Relaxed structures from a DFT study of Cu on Ti's site in TiO2 (I41/amd)

They can include metastable forms and reference structures, such as a clean host or a free molecule. Learned potentials proposed many of the starting structures, and made any amorphous part.

A periodic cell (CuO108Ti53, charge -1, net moment 2 μB), relaxed in HSE06:
162
Lattice="-3.7593 7.5187 9.5863 -7.5187 3.7593 -9.5863 -13.1577 -1.8797 4.7931" pbc="T T T"
Ti -9.402 3.745 -7.197
O -11.277 3.758 -6.771
O -7.52 3.764 -6.772
O -13.155 3.754 -5.212
O -9.398 3.752 -5.213
Ti -15.035 3.756 -4.793
Ti -11.276 3.768 -4.781
Ti -7.522 3.759 -4.797
O -18.786 1.88 -4.376
O -15.032 1.876 -4.374
O -11.276 1.875 -4.373
O -7.518 1.877 -4.375
O -3.759 1.884 -4.375
O -11.276 5.634 -4.371
O -7.518 5.634 -4.375
O -18.8 3.758 -2.817
O -15.043 3.755 -2.817
O -11.28 3.752 -2.817
O -7.517 3.756 -2.819
O -11.279 7.49 -2.811
Ti -18.797 1.867 -2.404
Ti -15.033 1.873 -2.396
Ti -11.282 1.889 -2.398
Ti -7.519 1.876 -2.398
Ti -3.759 1.878 -2.396
Ti -15.038 5.636 -2.396
Ti -7.517 5.636 -2.396
Ti -11.279 5.67 -2.389
O -16.918 1.876 -1.978
O -13.16 1.877 -1.976
O -9.399 1.879 -1.975
O -5.642 1.884 -1.975
O -16.921 5.635 -1.976
O -13.166 5.627 -1.972
O -9.392 5.627 -1.971
O -18.798 1.876 -0.422
O -15.039 1.881 -0.419
O -11.28 1.883 -0.417
O -7.52 1.881 -0.419
O -3.764 1.878 -0.418
O -18.799 5.637 -0.42
O -15.043 5.639 -0.418
O -11.279 5.646 -0.414
O -7.514 5.638 -0.417
O -11.279 9.398 -0.413
Ti -16.921 1.882 -0.002
Ti -13.16 1.872 0.013
Ti -9.403 1.883 0
Ti -5.643 1.883 0.003
Ti -1.883 1.88 0.003
Ti -20.682 5.638 0.001
Ti -16.922 5.643 0.001
Ti -13.162 5.64 0.004
Ti -9.399 5.644 0
Ti -5.64 5.641 0.005
Ti -13.142 9.398 -0.036
Ti -9.418 9.398 -0.038
O -13.159 0.004 0.423
O -9.399 0.005 0.419
O -5.642 0.001 0.42
O -1.889 0.001 0.418
O -16.92 3.76 0.42
O -13.159 3.762 0.419
O -9.398 3.761 0.421
O -5.636 3.759 0.423
O -16.922 7.519 0.418
O -13.168 7.519 0.417
O -9.388 7.518 0.417
O -16.922 1.882 1.976
O -13.159 1.887 1.977
O -9.395 1.883 1.977
O -5.637 1.88 1.979
O -1.886 1.879 1.978
O -20.666 5.631 1.972
O -16.917 5.639 1.976
O -13.16 5.641 1.975
O -9.398 5.64 1.977
O -5.644 5.639 1.98
O -16.916 9.399 1.977
O -13.149 9.399 1.974
O -9.411 9.398 1.974
Ti -13.158 -0.034 2.404
Ti -9.396 0 2.397
Ti -5.633 -0.006 2.397
Ti -13.157 3.749 2.393
Ti -16.915 3.759 2.399
Ti -9.394 3.763 2.398
Ti -5.627 3.758 2.405
Ti -20.708 7.519 2.39
Ti -16.927 7.522 2.399
Ti -13.163 7.522 2.39
Ti -9.395 7.528 2.392
O -15.046 0.014 2.822
O -11.271 0.014 2.822
O -7.515 0.005 2.818
O -18.795 3.757 2.82
O -15.038 3.762 2.818
O -11.277 3.764 2.817
O -7.518 3.761 2.818
O -3.76 3.771 2.82
O -22.528 7.519 2.812
O -18.79 7.52 2.818
O -15.036 7.523 2.816
O -11.278 7.516 2.815
O -7.519 7.523 2.816
O -13.158 -0.008 4.38
O -9.394 -0.004 4.375
O -5.64 3.748 4.377
O -16.916 3.758 4.376
O -13.157 3.755 4.375
O -9.398 3.756 4.374
O -20.672 7.516 4.372
O -16.914 7.515 4.374
O -13.157 7.516 4.373
O -9.399 7.52 4.372
Ti -11.277 -0.002 4.792
Ti -15.036 3.762 4.8
Ti -11.28 3.76 4.794
Ti -7.517 3.757 4.795
Ti -3.76 3.778 4.833
Ti -18.807 7.515 4.782
Ti -15.039 7.52 4.794
Ti -11.282 7.516 4.788
Ti -7.52 7.521 4.791
O -15.039 1.879 5.215
O -11.275 1.879 5.213
O -7.516 1.874 5.212
O -18.791 5.638 5.214
O -15.036 5.637 5.214
O -11.275 5.638 5.212
O -7.512 5.639 5.208
O -3.759 5.639 5.207
O -15.036 3.759 6.772
O -11.283 3.758 6.77
O -7.533 3.752 6.765
O -18.797 7.517 6.772
O -15.042 7.516 6.771
O -11.282 7.519 6.769
O -7.533 7.526 6.765
Ti -15.047 1.875 7.195
Ti -11.283 1.874 7.189
Ti -18.784 5.642 7.198
Ti -15.042 5.643 7.198
Ti -11.269 5.637 7.194
Ti -7.486 5.639 7.184
Cu -3.76 5.639 7.19
O -13.16 1.878 7.61
O -16.918 5.629 7.614
O -13.161 5.64 7.612
O -9.407 5.639 7.611
O -5.668 5.639 7.605
O -15.037 1.869 9.17
O -18.799 5.647 9.169
O -15.038 5.649 9.17
O -11.281 5.64 9.168
O -7.523 5.639 9.164
Ti -16.918 5.622 9.623
Ti -13.16 5.643 9.584
Ti -9.391 5.64 9.574
O -13.166 3.759 10.001
O -13.146 5.647 11.559
O -16.918 5.667 11.569

A periodic cell (CuO108Ti53, charge -2, net moment 1 μB), relaxed in HSE06:
162
Lattice="-3.7593 7.5187 9.5863 -7.5187 3.7593 -9.5863 -13.1577 -1.8797 4.7931" pbc="T T T"
Ti -9.408 3.741 -7.187
O -11.286 3.791 -6.771
O -7.516 3.75 -6.768
O -13.166 3.753 -5.216
O -9.398 3.754 -5.209
Ti -15.043 3.764 -4.793
Ti -11.283 3.786 -4.784
Ti -7.522 3.764 -4.797
O -18.762 1.888 -4.353
O -15.032 1.887 -4.37
O -11.28 1.877 -4.378
O -7.513 1.88 -4.375
O -3.761 1.882 -4.372
O -11.282 5.616 -4.386
O -7.515 5.638 -4.373
O -11.279 7.501 -2.873
O -18.808 3.767 -2.811
O -15.037 3.764 -2.815
O -11.282 3.755 -2.817
O -7.521 3.759 -2.816
Ti -18.789 1.868 -2.392
Ti -15.03 1.882 -2.395
Ti -11.28 1.905 -2.409
Ti -7.519 1.877 -2.401
Ti -3.753 1.873 -2.396
Ti -15.032 5.644 -2.392
Ti -7.523 5.642 -2.396
Ti -11.281 5.705 -2.426
O -16.913 1.907 -1.966
O -13.159 1.873 -1.984
O -9.397 1.883 -1.981
O -5.641 1.878 -1.981
O -16.918 5.64 -1.971
O -13.161 5.643 -1.973
O -9.398 5.641 -1.975
O -18.794 1.884 -0.409
O -15.036 1.889 -0.417
O -11.274 1.894 -0.424
O -7.521 1.88 -0.425
O -3.762 1.881 -0.42
O -18.8 5.637 -0.417
O -15.04 5.636 -0.416
O -7.518 5.635 -0.42
O -11.277 5.671 -0.418
O -11.278 9.397 -0.109
Ti -16.915 1.882 0.004
Ti -13.155 1.862 0.011
Ti -9.405 1.88 -0.003
Ti -5.642 1.877 -0.004
Ti -1.87 1.872 0.001
Ti -16.918 5.645 0.003
Ti -13.151 5.639 0.011
Ti -9.41 5.646 0.002
Ti -5.644 5.641 0.004
Ti -20.684 5.65 -0.001
Ti -13.104 9.394 0.008
Ti -9.459 9.398 0.005
O -13.151 0.027 0.402
O -9.396 0.002 0.417
O -5.649 -0.002 0.417
O -1.918 0.003 0.434
O -16.918 3.761 0.426
O -13.152 3.771 0.421
O -9.397 3.762 0.417
O -5.643 3.756 0.41
O -16.932 7.514 0.424
O -13.192 7.512 0.44
O -9.361 7.512 0.438
O -16.916 1.881 1.982
O -13.161 1.887 1.974
O -9.4 1.88 1.972
O -5.667 1.875 1.966
O -1.848 1.879 1.973
O -20.679 5.638 1.976
O -16.92 5.637 1.982
O -13.147 5.636 1.987
O -9.419 5.633 1.981
O -5.631 5.636 1.975
O -16.911 9.4 1.984
O -13.201 9.4 2.025
O -9.351 9.399 2.026
Ti -13.158 -0.064 2.363
Ti -9.404 -0.006 2.392
Ti -5.642 -0.008 2.396
Ti -13.157 3.74 2.391
Ti -16.915 3.76 2.402
Ti -9.394 3.762 2.395
Ti -5.628 3.751 2.392
Ti -20.743 7.521 2.426
Ti -16.943 7.52 2.409
Ti -13.173 7.516 2.404
Ti -9.387 7.527 2.403
O -15.039 -0.001 2.814
O -11.277 0.003 2.816
O -7.524 -0.001 2.816
O -3.761 3.712 2.767
O -18.797 3.761 2.817
O -15.039 3.764 2.817
O -11.278 3.751 2.821
O -7.527 3.77 2.811
O -18.793 7.522 2.817
O -15.041 7.503 2.822
O -11.276 7.531 2.821
O -7.519 7.487 2.821
O -22.539 7.519 2.874
O -13.157 -0.035 4.371
O -9.4 0.004 4.372
O -5.648 3.724 4.354
O -16.917 3.753 4.375
O -13.158 3.756 4.379
O -9.397 3.762 4.376
O -20.654 7.522 4.387
O -16.915 7.52 4.378
O -13.156 7.515 4.382
O -9.393 7.51 4.385
Ti -11.287 -0.004 4.794
Ti -15.037 3.762 4.801
Ti -11.281 3.762 4.793
Ti -7.516 3.768 4.793
Ti -3.76 3.819 4.789
Ti -18.824 7.523 4.785
Ti -15.047 7.528 4.793
Ti -11.282 7.517 4.786
Ti -7.512 7.509 4.793
O -3.759 5.638 4.903
O -15.029 1.874 5.202
O -11.281 1.877 5.211
O -7.523 1.881 5.215
O -18.792 5.638 5.209
O -15.034 5.637 5.205
O -11.275 5.638 5.208
O -7.484 5.637 5.216
O -15.05 3.757 6.766
O -11.27 3.759 6.766
O -7.522 3.758 6.77
O -18.829 7.526 6.772
O -15.022 7.522 6.765
O -11.283 7.519 6.77
O -7.518 7.52 6.773
Ti -15.046 1.868 7.183
Ti -11.282 1.875 7.191
Ti -18.779 5.648 7.188
Ti -11.259 5.638 7.196
Ti -7.455 5.638 7.224
Cu -3.762 5.641 7.19
Ti -15.036 5.653 7.183
O -13.152 1.9 7.606
O -13.156 5.628 7.6
O -9.406 5.642 7.613
O -16.919 5.682 7.562
O -5.66 5.639 7.668
O -15.031 1.842 9.149
O -15.031 5.673 9.147
O -11.29 5.632 9.165
O -7.546 5.632 9.185
O -18.8 5.677 9.153
Ti -16.913 5.584 9.579
Ti -13.158 5.631 9.576
Ti -9.381 5.636 9.575
O -13.191 3.758 10.004
O -16.917 5.66 11.505
O -13.162 5.641 11.56

A periodic cell (CuO108Ti53, charge -1, net moment 2 μB), relaxed in DD-r2SCAN (16.6% exact exchange):
162
Lattice="-3.7584 7.5168 9.5413 -7.5168 3.7584 -9.5413 -13.1544 -1.8792 4.7706" pbc="T T T"
Ti -9.401 3.745 -7.164
O -11.275 3.757 -6.745
O -7.519 3.764 -6.747
O -13.151 3.754 -5.18
O -9.396 3.753 -5.181
Ti -15.031 3.755 -4.77
Ti -11.273 3.769 -4.756
Ti -7.52 3.758 -4.775
O -18.783 1.88 -4.363
O -15.03 1.875 -4.36
O -11.274 1.877 -4.359
O -7.517 1.877 -4.361
O -3.759 1.884 -4.361
O -11.274 5.636 -4.354
O -7.516 5.633 -4.361
O -18.794 3.757 -2.797
O -15.04 3.754 -2.797
O -11.277 3.753 -2.796
O -7.516 3.756 -2.798
O -11.277 7.494 -2.785
Ti -18.792 1.867 -2.394
Ti -15.029 1.872 -2.385
Ti -11.28 1.89 -2.386
Ti -7.518 1.877 -2.386
Ti -3.758 1.878 -2.385
Ti -15.034 5.635 -2.385
Ti -7.515 5.635 -2.385
Ti -11.277 5.672 -2.377
O -16.914 1.875 -1.975
O -13.157 1.877 -1.973
O -9.397 1.879 -1.973
O -5.641 1.884 -1.972
O -16.917 5.634 -1.974
O -13.163 5.626 -1.97
O -9.39 5.627 -1.968
O -18.793 1.875 -0.414
O -15.035 1.88 -0.41
O -11.277 1.882 -0.407
O -7.518 1.881 -0.41
O -3.763 1.879 -0.409
O -18.794 5.637 -0.411
O -15.039 5.637 -0.409
O -11.276 5.644 -0.404
O -7.513 5.636 -0.408
O -11.276 9.396 -0.412
Ti -16.917 1.882 -0.002
Ti -13.157 1.87 0.015
Ti -9.401 1.883 0.001
Ti -5.641 1.883 0.003
Ti -1.883 1.881 0.004
Ti -20.677 5.637 0.001
Ti -16.917 5.642 0.001
Ti -13.159 5.638 0.004
Ti -9.396 5.642 0
Ti -5.638 5.64 0.006
Ti -13.136 9.396 -0.037
Ti -9.418 9.396 -0.04
O -13.156 0.001 0.417
O -9.396 0.005 0.41
O -5.639 0.001 0.411
O -1.888 0.002 0.409
O -16.915 3.759 0.411
O -13.157 3.759 0.411
O -9.396 3.76 0.412
O -5.634 3.759 0.415
O -16.916 7.518 0.409
O -13.165 7.517 0.407
O -9.387 7.516 0.408
O -16.918 1.882 1.973
O -13.156 1.885 1.975
O -9.393 1.883 1.975
O -5.634 1.88 1.977
O -1.887 1.879 1.976
O -20.661 5.631 1.97
O -16.913 5.638 1.974
O -13.157 5.639 1.973
O -9.395 5.64 1.975
O -5.644 5.639 1.978
O -16.911 9.398 1.974
O -13.144 9.396 1.969
O -9.411 9.396 1.969
Ti -13.155 -0.037 2.393
Ti -9.394 0 2.386
Ti -5.632 -0.005 2.386
Ti -13.154 3.748 2.382
Ti -16.911 3.759 2.387
Ti -9.392 3.762 2.387
Ti -5.626 3.758 2.395
Ti -20.707 7.518 2.378
Ti -16.924 7.521 2.388
Ti -13.16 7.521 2.378
Ti -9.393 7.527 2.38
O -15.042 0.014 2.802
O -11.269 0.014 2.802
O -7.513 0.005 2.798
O -18.79 3.757 2.8
O -15.035 3.761 2.799
O -11.275 3.763 2.797
O -7.516 3.76 2.798
O -3.76 3.773 2.803
O -22.529 7.518 2.786
O -18.787 7.518 2.797
O -15.033 7.522 2.796
O -11.276 7.514 2.795
O -7.518 7.523 2.796
O -13.155 -0.006 4.367
O -9.392 -0.003 4.362
O -5.639 3.748 4.365
O -16.912 3.758 4.362
O -13.154 3.755 4.362
O -9.396 3.755 4.361
O -20.671 7.514 4.355
O -16.911 7.514 4.36
O -13.154 7.515 4.359
O -9.397 7.519 4.357
Ti -11.274 -0.002 4.77
Ti -15.033 3.762 4.778
Ti -11.277 3.759 4.771
Ti -7.516 3.756 4.772
Ti -3.759 3.779 4.812
Ti -18.803 7.513 4.758
Ti -15.036 7.519 4.771
Ti -11.279 7.515 4.765
Ti -7.519 7.52 4.768
O -15.037 1.88 5.185
O -11.273 1.879 5.182
O -7.514 1.874 5.181
O -18.787 5.637 5.183
O -15.033 5.637 5.183
O -11.272 5.637 5.181
O -7.511 5.638 5.175
O -3.759 5.638 5.184
O -15.031 3.759 6.748
O -11.28 3.757 6.745
O -7.531 3.751 6.741
O -18.792 7.515 6.746
O -15.039 7.516 6.746
O -11.279 7.517 6.744
O -7.531 7.524 6.74
Ti -7.481 5.638 7.149
Ti -15.044 1.876 7.163
Ti -11.28 1.874 7.156
Ti -18.78 5.641 7.165
Ti -15.038 5.643 7.165
Ti -11.265 5.637 7.16
Cu -3.76 5.638 7.157
O -13.157 1.877 7.567
O -16.914 5.627 7.573
O -13.157 5.64 7.569
O -9.403 5.638 7.567
O -5.661 5.639 7.556
O -15.034 1.87 9.135
O -18.795 5.646 9.133
O -15.034 5.647 9.135
O -11.277 5.639 9.131
O -7.518 5.639 9.125
Ti -13.156 5.641 9.538
Ti -9.387 5.64 9.528
Ti -16.914 5.619 9.58
O -13.161 3.759 9.947
O -13.143 5.645 11.512
O -16.914 5.66 11.528

A periodic cell (CuO108Ti53, charge -2, net moment 1 μB), relaxed in DD-r2SCAN (16.6% exact exchange):
162
Lattice="-3.7584 7.5168 9.5413 -7.5168 3.7584 -9.5413 -13.1544 -1.8792 4.7706" pbc="T T T"
Ti -9.405 3.742 -7.154
O -7.514 3.746 -6.744
O -11.282 3.79 -6.747
O -13.162 3.75 -5.185
O -9.395 3.752 -5.178
Ti -15.038 3.761 -4.771
Ti -11.279 3.785 -4.762
Ti -7.519 3.762 -4.775
O -15.03 1.885 -4.358
O -11.277 1.875 -4.366
O -7.511 1.878 -4.362
O -3.76 1.881 -4.359
O -11.279 5.614 -4.374
O -7.512 5.636 -4.36
O -18.757 1.886 -4.341
O -18.804 3.765 -2.791
O -15.032 3.761 -2.797
O -11.279 3.752 -2.799
O -7.517 3.757 -2.797
O -11.276 7.494 -2.849
Ti -18.784 1.869 -2.381
Ti -15.026 1.88 -2.385
Ti -11.277 1.903 -2.398
Ti -7.517 1.876 -2.39
Ti -3.751 1.873 -2.385
Ti -15.028 5.641 -2.381
Ti -7.52 5.64 -2.385
Ti -11.277 5.702 -2.414
O -16.909 1.907 -1.964
O -13.156 1.871 -1.982
O -9.394 1.881 -1.979
O -5.638 1.877 -1.978
O -16.913 5.637 -1.97
O -13.157 5.638 -1.97
O -9.394 5.635 -1.972
O -18.79 1.883 -0.402
O -15.033 1.888 -0.409
O -11.27 1.893 -0.416
O -7.518 1.879 -0.416
O -3.761 1.881 -0.411
O -18.794 5.636 -0.408
O -15.036 5.634 -0.408
O -7.515 5.632 -0.411
O -11.274 5.669 -0.408
O -11.275 9.394 -0.121
Ti -16.91 1.881 0.004
Ti -13.151 1.859 0.011
Ti -9.401 1.879 -0.003
Ti -5.639 1.877 -0.003
Ti -20.679 5.647 -0.001
Ti -16.913 5.642 0.002
Ti -13.146 5.635 0.009
Ti -9.407 5.643 0.001
Ti -5.642 5.639 0.005
Ti -13.106 9.391 0.009
Ti -9.45 9.395 0.006
O -13.147 0.026 0.392
O -9.392 0.002 0.407
O -5.645 -0.003 0.408
O -1.916 0.002 0.424
O -16.914 3.76 0.416
O -13.148 3.769 0.412
O -9.394 3.76 0.409
O -5.641 3.755 0.402
O -16.924 7.512 0.414
O -13.188 7.51 0.43
O -9.358 7.51 0.428
O -16.912 1.88 1.979
O -13.158 1.887 1.97
O -9.396 1.879 1.97
O -5.666 1.874 1.964
O -1.847 1.878 1.971
O -20.674 5.636 1.974
O -16.917 5.636 1.978
O -13.143 5.635 1.984
O -9.416 5.632 1.978
O -5.626 5.634 1.974
O -16.906 9.396 1.98
O -13.197 9.396 2.018
O -9.349 9.396 2.019
Ti -13.154 -0.064 2.352
Ti -9.401 -0.006 2.381
Ti -5.639 -0.008 2.384
Ti -13.153 3.738 2.38
Ti -5.623 3.75 2.383
Ti -16.911 3.759 2.39
Ti -9.39 3.761 2.385
Ti -20.74 7.519 2.411
Ti -16.938 7.518 2.396
Ti -13.169 7.513 2.391
Ti -9.383 7.523 2.392
O -15.035 0.002 2.795
O -11.273 0.006 2.797
O -7.521 -0.003 2.795
O -11.275 3.749 2.801
O -3.759 3.711 2.751
O -18.792 3.759 2.797
O -15.034 3.764 2.797
O -7.523 3.769 2.792
O -22.542 7.517 2.847
O -18.792 7.521 2.796
O -15.038 7.5 2.801
O -11.273 7.531 2.8
O -7.515 7.484 2.802
O -5.645 3.724 4.342
O -13.153 -0.035 4.359
O -9.397 0.004 4.358
O -16.913 3.752 4.362
O -13.154 3.755 4.365
O -9.394 3.76 4.362
O -20.655 7.519 4.369
O -16.913 7.517 4.364
O -13.153 7.511 4.367
O -9.391 7.507 4.37
Ti -15.023 -0.007 4.772
Ti -11.284 -0.003 4.771
Ti -15.032 3.761 4.779
Ti -11.277 3.76 4.77
Ti -7.512 3.765 4.77
Ti -3.758 3.821 4.778
Ti -18.818 7.519 4.76
Ti -15.042 7.525 4.77
Ti -11.278 7.515 4.763
Ti -7.508 7.507 4.77
O -3.757 5.637 4.888
O -15.026 1.874 5.173
O -11.278 1.877 5.18
O -7.521 1.879 5.183
O -18.788 5.637 5.178
O -15.031 5.635 5.174
O -11.272 5.636 5.177
O -7.482 5.636 5.185
O -15.047 3.756 6.743
O -11.266 3.758 6.741
O -7.519 3.756 6.745
O -18.825 7.523 6.745
O -15.017 7.519 6.74
O -11.279 7.517 6.745
O -7.514 7.518 6.748
Ti -15.045 1.868 7.152
Ti -11.279 1.875 7.158
Ti -18.771 5.646 7.156
Ti -11.256 5.636 7.162
Ti -7.45 5.636 7.186
Cu -3.76 5.639 7.219
Ti -15.035 5.651 7.152
O -16.914 5.68 7.523
O -13.149 1.899 7.565
O -13.151 5.626 7.559
O -9.399 5.64 7.569
O -5.649 5.636 7.619
O -15.028 1.842 9.115
O -11.283 5.631 9.129
O -7.537 5.63 9.144
O -18.794 5.675 9.119
O -15.027 5.67 9.113
Ti -16.908 5.578 9.546
Ti -13.156 5.63 9.53
Ti -9.379 5.634 9.528
O -13.185 3.757 9.951
O -13.16 5.64 11.512
O -16.912 5.662 11.461

A periodic cell (CuO108Ti53, charge -1, net moment 2 μB), relaxed in r2SCAN:
162
Lattice="-3.7774 7.5549 9.5809 -7.5549 3.7774 -9.5809 -13.221 -1.8887 4.7904" pbc="T T T"
Ti -9.447 3.764 -7.193
O -11.332 3.777 -6.776
O -7.557 3.786 -6.778
O -13.218 3.772 -5.198
O -9.444 3.772 -5.199
Ti -15.107 3.774 -4.79
Ti -11.33 3.789 -4.776
Ti -7.558 3.778 -4.794
O -18.875 1.889 -4.383
O -15.105 1.885 -4.382
O -11.33 1.887 -4.38
O -7.554 1.887 -4.382
O -3.777 1.893 -4.382
O -11.331 5.665 -4.376
O -7.553 5.661 -4.383
O -18.889 3.776 -2.804
O -15.117 3.773 -2.805
O -11.335 3.772 -2.803
O -7.554 3.775 -2.806
O -11.335 7.531 -2.798
Ti -18.887 1.877 -2.403
Ti -15.105 1.882 -2.394
Ti -11.337 1.899 -2.396
Ti -7.555 1.886 -2.396
Ti -3.777 1.887 -2.395
Ti -15.11 5.663 -2.394
Ti -11.334 5.699 -2.385
Ti -7.553 5.664 -2.395
O -17 1.884 -1.987
O -13.224 1.887 -1.984
O -9.445 1.889 -1.984
O -5.67 1.894 -1.984
O -17.003 5.664 -1.985
O -13.23 5.654 -1.98
O -9.437 5.656 -1.979
O -18.888 1.884 -0.411
O -15.111 1.89 -0.408
O -11.335 1.89 -0.406
O -7.557 1.891 -0.408
O -3.783 1.887 -0.407
O -18.89 5.666 -0.409
O -15.116 5.663 -0.407
O -11.333 5.675 -0.402
O -7.551 5.664 -0.407
O -11.333 9.442 -0.403
Ti -17.003 1.892 -0.002
Ti -13.224 1.879 0.015
Ti -9.449 1.893 0
Ti -5.67 1.893 0.003
Ti -1.894 1.89 0.004
Ti -20.782 5.666 0.001
Ti -17.003 5.671 0.001
Ti -13.227 5.667 0.005
Ti -9.444 5.672 0.001
Ti -5.667 5.669 0.005
Ti -13.205 9.444 -0.034
Ti -9.465 9.444 -0.037
O -13.223 0.001 0.415
O -9.442 0.005 0.408
O -5.668 0.001 0.409
O -1.899 0.002 0.409
O -17.001 3.778 0.409
O -13.221 3.778 0.41
O -9.444 3.779 0.41
O -5.662 3.778 0.412
O -17 7.556 0.407
O -13.234 7.554 0.408
O -9.431 7.554 0.408
O -17.004 1.892 1.985
O -13.223 1.894 1.988
O -9.442 1.892 1.986
O -5.662 1.89 1.988
O -1.897 1.89 1.988
O -20.766 5.659 1.981
O -16.999 5.667 1.986
O -13.225 5.667 1.986
O -9.443 5.668 1.987
O -5.675 5.667 1.988
O -16.998 9.445 1.985
O -13.209 9.444 1.983
O -9.462 9.444 1.983
Ti -13.221 -0.035 2.405
Ti -9.441 -0.001 2.396
Ti -5.66 -0.006 2.396
Ti -16.996 3.777 2.397
Ti -13.22 3.766 2.393
Ti -9.439 3.78 2.397
Ti -5.655 3.777 2.404
Ti -20.81 7.556 2.386
Ti -17.009 7.558 2.397
Ti -13.226 7.558 2.389
Ti -9.441 7.563 2.391
O -15.118 0.014 2.811
O -11.326 0.014 2.811
O -7.551 0.007 2.806
O -18.886 3.776 2.807
O -15.111 3.78 2.806
O -11.332 3.782 2.806
O -7.555 3.779 2.806
O -3.779 3.795 2.809
O -22.642 7.557 2.799
O -18.883 7.557 2.804
O -15.109 7.561 2.805
O -11.334 7.55 2.804
O -7.556 7.563 2.804
O -13.222 -0.009 4.389
O -9.439 -0.004 4.383
O -16.997 3.776 4.384
O -13.221 3.773 4.384
O -9.444 3.774 4.382
O -5.668 3.765 4.384
O -20.775 7.553 4.377
O -16.997 7.552 4.381
O -13.221 7.553 4.382
O -9.445 7.556 4.38
Ti -11.331 -0.002 4.79
Ti -15.109 3.781 4.797
Ti -11.334 3.779 4.791
Ti -7.554 3.775 4.792
Ti -3.779 3.798 4.829
Ti -18.899 7.552 4.777
Ti -15.114 7.558 4.791
Ti -11.337 7.554 4.785
Ti -7.557 7.559 4.788
O -15.112 1.889 5.202
O -11.329 1.888 5.2
O -7.552 1.883 5.199
O -18.882 5.666 5.2
O -15.108 5.666 5.2
O -11.329 5.665 5.198
O -7.546 5.666 5.193
O -3.776 5.666 5.195
O -15.106 3.778 6.778
O -11.338 3.776 6.776
O -7.57 3.77 6.772
O -18.887 7.554 6.777
O -15.117 7.554 6.777
O -11.336 7.555 6.776
O -7.57 7.562 6.771
Ti -15.119 1.885 7.191
Ti -11.336 1.883 7.185
Ti -18.875 5.669 7.194
Ti -15.113 5.671 7.193
Ti -11.322 5.664 7.189
Ti -7.52 5.666 7.177
Cu -3.779 5.667 7.186
O -13.223 1.887 7.595
O -17 5.653 7.599
O -13.223 5.669 7.596
O -9.45 5.667 7.595
O -5.691 5.667 7.59
O -15.109 1.875 9.174
O -18.89 5.675 9.173
O -15.11 5.679 9.175
O -11.334 5.666 9.172
O -7.556 5.668 9.167
Ti -17 5.649 9.616
Ti -13.223 5.671 9.577
Ti -9.435 5.669 9.567
O -13.23 3.778 9.984
O -17 5.69 11.573
O -13.21 5.674 11.562
